Relaxed structures from a DFT study of these cases:
- In in place of one W atom in the top plane of the W(100) surface
- In in place of one W atom 1.5 Å below the W(100) surface
- In in place of one W atom 3.1 Å below the W(100) surface
- In in place of one W atom 4.6 Å below the W(100) surface

They can include metastable forms, forms that only their symmetry keeps from distorting, and reference structures, such as a clean host or a free molecule. Many lattices were held, and may come from another functional. Learned potentials proposed many of the starting structures, and made any amorphous part.

A slab (1 In and 55 W atoms), relaxed in rev-vdW-DF2 with the first 16 atoms held:
56
Lattice="8.9724 0 0 0 8.9724 0 0 0 23" pbc="T T F"
W 2.243 0 5.5
W 6.729 0 5.5
W 0 2.243 5.5
W 4.486 2.243 5.5
W 2.243 4.486 5.5
W 6.729 4.486 5.5
W 0 6.729 5.5
W 4.486 6.729 5.5
W 0 0 7.086
W 4.486 0 7.086
W 2.243 2.243 7.086
W 6.729 2.243 7.086
W 0 4.486 7.086
W 4.486 4.486 7.086
W 2.243 6.729 7.086
W 6.729 6.729 7.086
W 2.243 0 8.656
W 6.729 0 8.656
W 0 2.243 8.662
W 4.486 2.243 8.674
W 2.243 4.486 8.656
W 6.729 4.486 8.656
W 0 6.729 8.658
W 4.486 6.729 8.662
W 0 0.003 10.251
W 4.486 0.007 10.25
W 2.25 2.243 10.25
W 6.723 2.243 10.25
W 0 4.484 10.251
W 4.486 4.479 10.25
W 2.246 6.729 10.251
W 6.727 6.729 10.251
W 2.246 0.004 11.804
W 6.725 0.004 11.804
W 0 2.243 11.806
W 2.246 4.483 11.804
W 6.726 4.483 11.804
W 0 6.729 11.802
W 4.487 6.729 11.806
W 4.487 2.243 11.855
W 8.971 -0.001 13.44
W 2.231 2.243 13.432
W 6.744 2.243 13.434
W 4.487 4.5 13.433
W 8.971 4.487 13.44
W 2.244 6.729 13.439
W 6.731 6.73 13.441
W 4.486 8.959 13.434
W 0.009 2.243 14.83
W 2.229 4.496 14.834
W 6.734 4.495 14.833
W 0.01 6.73 14.823
W 4.489 6.729 14.83
W 2.228 8.962 14.834
W 6.734 8.964 14.833
In 4.487 2.246 15.42

A slab (1 In and 55 W atoms), relaxed in rev-vdW-DF2 with the first 16 atoms held:
56
Lattice="8.9724 0 0 0 8.9724 0 0 0 23" pbc="T T F"
W 2.243 0 5.5
W 6.729 0 5.5
W 0 2.243 5.5
W 4.486 2.243 5.5
W 2.243 4.486 5.5
W 6.729 4.486 5.5
W 0 6.729 5.5
W 4.486 6.729 5.5
W 0 0 7.086
W 4.486 0 7.086
W 2.243 2.243 7.086
W 6.729 2.243 7.086
W 0 4.486 7.086
W 4.486 4.486 7.086
W 2.243 6.729 7.086
W 6.729 6.729 7.086
W 2.243 0.001 8.655
W 6.729 0.002 8.666
W 0.001 2.243 8.655
W 4.485 2.243 8.655
W 2.243 4.485 8.655
W 6.73 4.484 8.666
W 0.002 6.729 8.666
W 4.484 6.729 8.666
W 0.002 0.002 10.248
W 4.483 0.003 10.248
W 6.729 2.243 10.234
W 0.004 4.483 10.248
W 4.484 4.484 10.248
W 2.243 6.729 10.234
W 6.729 6.729 10.237
W 2.243 2.243 10.264
W 2.241 0.024 11.817
W 0.024 2.241 11.818
W 4.462 2.245 11.818
W 2.245 4.462 11.818
W 6.73 4.523 11.825
W 4.523 6.73 11.825
W 8.935 6.728 11.825
W 6.728 8.935 11.825
W 6.729 2.243 13.254
W 2.243 6.729 13.254
W 0.033 0.033 13.469
W 4.447 0.039 13.464
W 0.038 4.448 13.465
W 4.453 4.453 13.469
W 6.73 6.729 13.475
In 2.242 2.243 13.938
W 6.712 0.096 14.903
W 6.746 4.389 14.903
W 0.098 6.713 14.904
W 4.389 6.747 14.903
W 8.464 2.233 15.017
W 4.991 2.251 15.016
W 2.253 4.994 15.017
W 2.235 8.466 15.017

A slab (1 In and 55 W atoms), relaxed in rev-vdW-DF2 with the first 16 atoms held:
56
Lattice="8.9724 0 0 0 8.9724 0 0 0 23" pbc="T T F"
W 2.243 0 5.5
W 6.729 0 5.5
W 0 2.243 5.5
W 4.486 2.243 5.5
W 2.243 4.486 5.5
W 6.729 4.486 5.5
W 0 6.729 5.5
W 4.486 6.729 5.5
W 0 0 7.086
W 4.486 0 7.086
W 2.243 2.243 7.086
W 6.729 2.243 7.086
W 0 4.486 7.086
W 4.486 4.486 7.086
W 2.243 6.729 7.086
W 6.729 6.729 7.086
W 2.245 0 8.668
W 6.728 0 8.667
W 4.485 2.241 8.66
W 8.969 2.241 8.659
W 2.245 4.486 8.689
W 6.733 4.486 8.667
W 4.485 6.732 8.66
W 8.969 6.731 8.659
W 2.239 2.194 10.229
W 4.542 4.486 10.223
W 8.928 4.486 10.23
W 2.239 6.779 10.229
W 4.494 0 10.257
W 8.961 0 10.255
W 6.729 2.234 10.258
W 6.729 6.738 10.257
W 2.251 0 11.836
W 6.737 0 11.829
W 4.467 2.25 11.831
W 8.958 2.243 11.833
In 2.273 4.486 11.826
W 6.755 4.486 11.832
W 4.467 6.723 11.831
W 8.958 6.73 11.833
W 0.026 0 13.432
W 4.519 0 13.445
W 6.695 2.241 13.446
W 6.696 6.732 13.445
W 2.205 2.202 13.486
W 0.001 4.487 13.488
W 4.587 4.486 13.488
W 2.205 6.771 13.485
W 2.492 -0.001 14.944
W 6.963 -0.001 14.921
W 4.282 2.222 14.909
W 8.721 2.196 14.924
W 2.489 4.486 14.892
W 6.961 4.488 14.94
W 4.281 6.75 14.908
W 8.72 6.779 14.924

A slab (1 In and 55 W atoms), relaxed in rev-vdW-DF2 with the first 16 atoms held:
56
Lattice="8.9724 0 0 0 8.9724 0 0 0 23" pbc="T T F"
W 2.243 0 5.5
W 6.729 0 5.5
W 0 2.243 5.5
W 4.486 2.243 5.5
W 2.243 4.486 5.5
W 6.729 4.486 5.5
W 0 6.729 5.5
W 4.486 6.729 5.5
W 0 0 7.086
W 4.486 0 7.086
W 2.243 2.243 7.086
W 6.729 2.243 7.086
W 0 4.486 7.086
W 4.486 4.486 7.086
W 2.243 6.729 7.086
W 6.729 6.729 7.086
W 2.246 0.048 8.632
W 2.246 4.438 8.632
W 4.531 6.729 8.634
W 8.922 6.729 8.633
W 6.731 0.008 8.671
W 4.493 2.243 8.67
W 8.961 2.243 8.673
W 6.731 4.478 8.671
W 2.244 2.243 10.267
W 6.728 2.243 10.262
W 0.014 4.496 10.26
W 4.482 4.493 10.262
In 2.232 6.729 10.262
W 6.721 6.729 10.262
W 0.014 8.963 10.26
W 4.482 8.966 10.262
W 6.745 0.009 11.842
W 4.482 2.243 11.845
W 8.95 2.243 11.838
W 6.745 4.477 11.842
W 2.263 0.058 11.882
W 2.263 4.428 11.882
W 4.512 6.729 11.888
W 8.899 6.729 11.88
W 6.7 2.243 13.445
W 2.205 6.729 13.408
W 6.696 6.729 13.45
W 0.038 0.007 13.452
W 4.537 0.008 13.456
W 2.194 2.243 13.467
W 0.038 4.479 13.452
W 4.537 4.478 13.456
W 4.238 2.243 14.923
W 8.735 2.243 14.919
W 2.501 4.523 14.937
W 6.977 4.507 14.921
W 4.192 6.729 14.942
W 8.731 6.729 14.935
W 2.501 8.936 14.937
W 6.977 8.952 14.921
